Relaxed surfaces of PdNi7S32Ga16 (C2/m)

Miller indices refer to the conventional cell with roughly a = 12.6 Å, b = 14.4 Å, c = 12.0 Å, beta = 89.0°. A slab's termination, or an adsorbate's site, needn't be the most stable one. Unless it was free, the lattice is the bulk crystal's, which may come from another functional.

A (001) slab (16 Ga, 7 Ni, 1 Pd and 32 S atoms, net moment 4 μB), relaxed in r2SCAN+rVV10:
56
Lattice="9.5851 0 0 1.3679 9.4781 0 0 0 23.1616" pbc="T T F"
S 1.373 3.962 7.138
S 4.112 6.306 7.139
S 6.826 8.684 7.135
S 2.047 0.395 7.165
S 8.21 1.58 7.167
S 4.791 2.761 7.16
S 7.532 5.131 7.163
S 10.264 7.505 7.162
Ga 4.105 0.786 8.178
Ga 0.682 1.991 8.176
Ga 6.84 3.159 8.194
Ga 3.421 4.342 8.183
Ga 9.588 5.524 8.187
Ga 6.156 6.712 8.175
Ga 2.74 7.884 8.176
Ga 8.876 9.078 8.175
S 4.108 0.789 10.379
S 0.727 2.051 10.371
S 6.853 3.161 10.391
S 3.424 4.345 10.385
S 9.574 5.545 10.387
S 6.158 6.708 10.377
S 2.8 7.841 10.371
S 8.83 9.071 10.371
Pd 0 0 11.581
Ni 6.115 1.191 11.578
Ni 2.79 2.373 11.583
Ni 8.914 3.569 11.581
Ni 5.476 4.739 11.581
Ni 2.039 5.909 11.58
Ni 8.163 7.105 11.578
Ni 4.838 8.287 11.583
S 2.123 0.407 12.791
S 8.153 1.637 12.79
S 4.795 2.77 12.785
S 1.379 3.933 12.775
S 7.529 5.133 12.776
S 4.1 6.318 12.771
S 10.226 7.427 12.791
S 6.845 8.689 12.783
Ga 2.077 0.4 14.987
Ga 8.213 1.594 14.986
Ga 4.797 2.767 14.986
Ga 1.365 3.954 14.975
Ga 7.532 5.136 14.978
Ga 4.113 6.319 14.968
Ga 10.271 7.488 14.986
Ga 6.848 8.692 14.984
S 4.127 0.794 16.026
S 0.689 1.973 15.999
S 6.84 3.172 16.023
S 3.421 4.348 15.999
S 9.58 5.516 16.024
S 6.161 6.717 16.002
S 2.743 7.898 15.995
S 8.906 9.083 15.996
